Relaxed crystal structures

La2WO6 (C2/c), relaxed in PBE:
{"group": "C2/c", "cell": {"a": 14.983, "b": 4.58, "c": 8.38, "beta": 106.7}, "sites": [["La", "8f", 0.1742, 0.4959, 0.087], ["W", "4e", 0, 0.0174, 0.25], ["O", "8f", 0.2414, 0.9693, 0.1213], ["O", "8f", -0.001, 0.2579, 0.0814], ["O", "8f", 0.1036, 0.7998, 0.3022]]}

HfWO5 (Cmcm), relaxed in PBE:
{"group": "Cmcm", "cell": {"a": 7.128, "b": 13.31, "c": 5.865}, "sites": [["Hf", "4c", 0, 0.0958, 0.25], ["W", "4c", 0, 0.6989, 0.25], ["O", "4a", 0, 0, 0], ["O", "8g", 0.2938, 0.1211, 0.25], ["O", "8f", 0, 0.2244, -0.0023]]}

ZrWO5 (Cmcm), relaxed in PBE:
{"group": "Cmcm", "cell": {"a": 7.163, "b": 13.359, "c": 5.893}, "sites": [["Zr", "4c", 0, 0.0958, 0.25], ["W", "4c", 0, 0.6989, 0.25], ["O", "4a", 0, 0, 0], ["O", "8g", 0.2948, 0.1213, 0.25], ["O", "8f", 0, 0.2247, -0.0037]]}

HfWO5 (P-1), relaxed in PBE:
{"group": "P-1", "cell": {"a": 7.105, "b": 4.936, "c": 5.62, "alpha": 91.11, "beta": 102.42, "gamma": 66.8}, "sites": [["W", "2i", 0.2757, 0.1274, 0.2798], ["Hf", "2i", 0.2909, 0.6313, 0.7765], ["O", "2i", 0.0243, 0.0967, 0.2518], ["O", "2i", 0.2305, 0.3316, 0.9988], ["O", "2i", 0.2142, 0.4462, 0.4694], ["O", "2i", 0.4112, 0.8778, 0.6168], ["O", "2i", 0.4114, 0.7377, 0.137]]}

Ta2W2O11 (R-3m), relaxed in PBE:
{"group": "R-3m", "cell": {"a": 5.702, "c": 26.671}, "sites": [["Ta", "6c", 0, 0, 0.3708], ["W", "6c", 0, 0, 0.1094], ["O", "9e", 0.5, 0, 0], ["O", "18h", 0.1718, 0.3436, 0.0861], ["O", "6c", 0, 0, 0.1743]]}

CaW2O7 (R-3m), relaxed in PBE:
{"group": "R-3m", "cell": {"a": 6.205, "c": 23.07}, "sites": [["Ca", "3a", 0, 0, 0], ["W", "6c", 0, 0, 0.4178], ["O", "3b", 0, 0, 0.5], ["O", "18h", 0.1537, 0.8463, 0.6083]]}
